Relaxed structures: I4/mmm Ba2SnO4(001) on P42/mnm TiO2(100)

3 cells of Ba2SnO4(001) on 4 of TiO2(100), with [1-10] along [001]; the film is strained by +4.4% and +0.9% in the plane and −1.5% along its normal. The learned potential PET-MAD placed the film on the substrate, for up to three pairs of terminations. DFT then relaxed up to 6 Å on each side of the interface, with the rest of the substrate held and the rest of the film rigid, and the same atoms of each slab alone.

The interface (18 Ba, 100 O, 9 Sn and 32 Ti atoms), relaxed in r2SCAN+rVV10:
159
Lattice="-5.9148 0 0 -2.9574 -9.175 0 0 0 51.2" pbc="T T F"
O -5.917 -7.46 6.801
O -2.959 -7.46 6.801
O -5.917 -2.873 6.801
O -2.959 -2.873 6.801
Ti -7.397 -6.964 7.776
Ti -4.44 -6.964 7.776
Ti -4.44 -2.377 7.776
Ti -1.482 -2.377 7.776
O -5.912 -5.762 8.558
O -2.955 -5.762 8.558
O -5.912 -1.175 8.558
O -2.955 -1.175 8.558
O -7.393 -8.17 9.144
O -4.435 -8.17 9.144
O -4.435 -3.583 9.144
O -1.478 -3.583 9.144
Ti -5.925 -4.62 10.018
Ti -2.967 -4.62 10.018
Ti -5.925 -0.033 10.018
Ti -2.967 -0.033 10.018
O -7.394 -5.435 10.913
O -4.437 -5.435 10.913
O -4.437 -0.848 10.913
O -1.479 -0.848 10.913
O -5.914 -7.725 11.426
O -2.957 -7.725 11.426
O -5.914 -3.138 11.426
O -2.957 -3.138 11.426
Ti -7.393 -6.881 12.331
Ti -4.436 -6.881 12.331
Ti -4.436 -2.294 12.331
Ti -1.479 -2.294 12.331
O -5.915 -5.983 13.229
O -2.957 -5.983 13.229
O -5.915 -1.396 13.229
O -2.957 -1.396 13.229
O -7.393 -8.277 13.727
O -4.436 -8.277 13.727
O -4.436 -3.689 13.727
O -1.479 -3.689 13.727
Ti -5.915 -4.588 14.625
Ti -2.957 -4.588 14.625
Ti -2.957 0 14.625
Ti 0 0 14.625
O -7.394 -5.485 15.523
O -4.436 -5.485 15.523
O -4.436 -0.898 15.523
O -1.479 -0.898 15.523
O -5.915 -7.779 16.021
O -2.957 -7.779 16.021
O -5.915 -3.192 16.021
O -2.957 -3.192 16.021
Ti -7.393 -6.881 16.919
Ti -4.436 -6.881 16.919
Ti -4.436 -2.294 16.919
Ti -1.479 -2.294 16.919
O -5.915 -5.983 17.817
O -2.957 -5.983 17.817
O -5.915 -1.396 17.817
O -2.957 -1.396 17.817
O -7.393 -8.277 18.314
O -4.436 -8.277 18.314
O -4.436 -3.689 18.314
O -1.479 -3.689 18.314
Ti -5.915 -4.588 19.212
Ti -2.957 -4.588 19.212
Ti -2.957 0 19.212
Ti 0 0 19.212
O -7.392 -5.444 20.129
O -4.437 -5.444 20.129
O -4.439 -0.858 20.123
O -1.475 -0.858 20.123
O -2.957 -7.734 20.645
O -5.915 -3.153 20.637
O -2.958 -3.162 20.643
O -5.915 -7.746 20.657
Ti -7.401 -6.895 21.527
Ti -4.429 -6.896 21.526
Ti -4.44 -2.315 21.515
Ti -1.476 -2.316 21.515
O -5.915 -5.883 22.419
O -2.957 -5.853 22.434
O -5.915 -1.284 22.422
O -2.958 -1.286 22.371
O -7.416 -8.062 22.999
O -4.414 -8.062 22.999
O -4.448 -3.474 22.994
O -1.466 -3.474 22.993
Ti -2.958 -0.051 23.695
Ti -5.914 -4.67 23.761
Ti -2.957 -4.614 23.789
Ti -5.915 -0.095 23.811
O -4.393 -0.586 24.748
O -1.522 -0.588 24.747
O -7.394 -5.122 24.796
O -4.435 -5.124 24.795
O -2.956 -3.293 27.24
O -5.923 -6.576 27.299
Ba -2.959 -6.361 27.326
O -5.918 -0.205 27.326
Ba -5.922 -3.281 27.376
Ba -2.961 -0.296 27.38
O -7.392 -4.867 29.215
O -4.446 -4.867 29.212
Sn -5.919 -6.413 29.295
Sn -2.962 -3.34 29.258
O -4.448 -1.821 29.286
O -1.474 -1.821 29.288
Sn -5.919 -0.263 29.326
O -7.399 -7.926 29.395
O -4.438 -7.926 29.394
Ba -2.962 -6.36 31.179
Ba -5.918 -3.356 31.175
Ba -2.962 -0.311 31.189
O -5.918 -6.304 31.336
O -2.963 -3.382 31.307
O -5.918 -0.34 31.361
O -2.962 -6.403 33.778
O -5.919 -3.345 33.778
O -2.962 -0.286 33.778
Ba -5.919 -6.4 33.925
Ba -2.961 -3.341 33.925
Ba -5.919 -0.283 33.925
O -7.398 -7.931 35.824
O -4.439 -7.931 35.824
Sn -2.961 -6.402 35.823
O -7.397 -4.873 35.824
O -4.441 -4.873 35.824
Sn -5.918 -3.344 35.823
O -4.439 -1.815 35.824
O -1.483 -1.814 35.824
Sn -2.961 -0.285 35.823
Ba -5.918 -6.4 37.721
Ba -2.961 -3.342 37.721
Ba -5.918 -0.283 37.721
O -2.962 -6.402 37.87
O -5.919 -3.344 37.87
O -2.962 -0.286 37.87
O -5.918 -6.398 40.303
O -2.961 -3.34 40.303
O -5.918 -0.281 40.303
Ba -2.964 -6.401 40.453
Ba -5.922 -3.343 40.453
Ba -2.964 -0.285 40.453
O -7.398 -7.929 42.346
O -4.441 -7.933 42.345
Sn -5.916 -6.401 42.348
O -7.399 -4.875 42.345
O -4.44 -4.871 42.346
Sn -2.958 -3.342 42.348
O -4.441 -1.816 42.345
O -1.483 -1.813 42.346
Sn -5.916 -0.284 42.348
Ba -2.957 -6.401 44.234
Ba -5.914 -3.343 44.234
Ba -2.957 -0.284 44.234
O -5.92 -6.403 44.365
O -2.962 -3.345 44.365
O -5.92 -0.286 44.365

The strained slab of I4/mmm Ba2SnO4(001) alone (18 Ba, 36 O and 9 Sn atoms), relaxed in r2SCAN+rVV10:
63
Lattice="-5.9148 0 0 -2.9574 -9.175 0 0 0 30.24" pbc="T T F"
O -5.919 -6.414 6.572
O -2.962 -3.356 6.572
O -5.919 -0.297 6.572
Ba -2.962 -6.41 6.721
Ba -5.919 -3.352 6.721
Ba -2.962 -0.293 6.721
O -7.398 -7.942 8.591
O -4.441 -7.942 8.591
Sn -5.919 -6.412 8.586
O -7.398 -4.883 8.591
O -4.441 -4.883 8.591
Sn -2.962 -3.354 8.586
O -4.441 -1.825 8.591
O -1.483 -1.825 8.591
Sn -5.919 -0.295 8.586
Ba -2.962 -6.411 10.49
Ba -5.92 -3.353 10.49
Ba -2.962 -0.295 10.49
O -5.919 -6.413 10.631
O -2.962 -3.355 10.631
O -5.919 -0.296 10.631
O -2.963 -6.414 13.075
O -5.92 -3.356 13.075
O -2.963 -0.298 13.075
Ba -5.919 -6.411 13.223
Ba -2.962 -3.353 13.223
Ba -5.919 -0.294 13.223
O -7.399 -7.942 15.121
O -4.44 -7.943 15.121
Sn -2.962 -6.413 15.121
O -7.397 -4.884 15.121
O -4.441 -4.884 15.121
Sn -5.919 -3.355 15.121
O -4.44 -1.826 15.121
O -1.484 -1.826 15.121
Sn -2.962 -0.296 15.121
Ba -5.919 -6.411 17.018
Ba -2.961 -3.353 17.018
Ba -5.919 -0.295 17.018
O -2.963 -6.414 17.168
O -5.92 -3.355 17.168
O -2.963 -0.297 17.168
O -5.919 -6.409 19.6
O -2.961 -3.351 19.6
O -5.919 -0.293 19.6
Ba -2.965 -6.413 19.751
Ba -5.923 -3.354 19.751
Ba -2.965 -0.296 19.751
O -7.398 -7.94 21.644
O -4.442 -7.944 21.643
Sn -5.917 -6.412 21.646
O -7.399 -4.886 21.643
O -4.441 -4.882 21.644
Sn -2.959 -3.354 21.646
O -4.442 -1.828 21.643
O -1.483 -1.824 21.644
Sn -5.917 -0.295 21.646
Ba -2.958 -6.412 23.531
Ba -5.915 -3.354 23.531
Ba -2.958 -0.295 23.531
O -5.92 -6.414 23.663
O -2.963 -3.356 23.663
O -5.92 -0.298 23.663
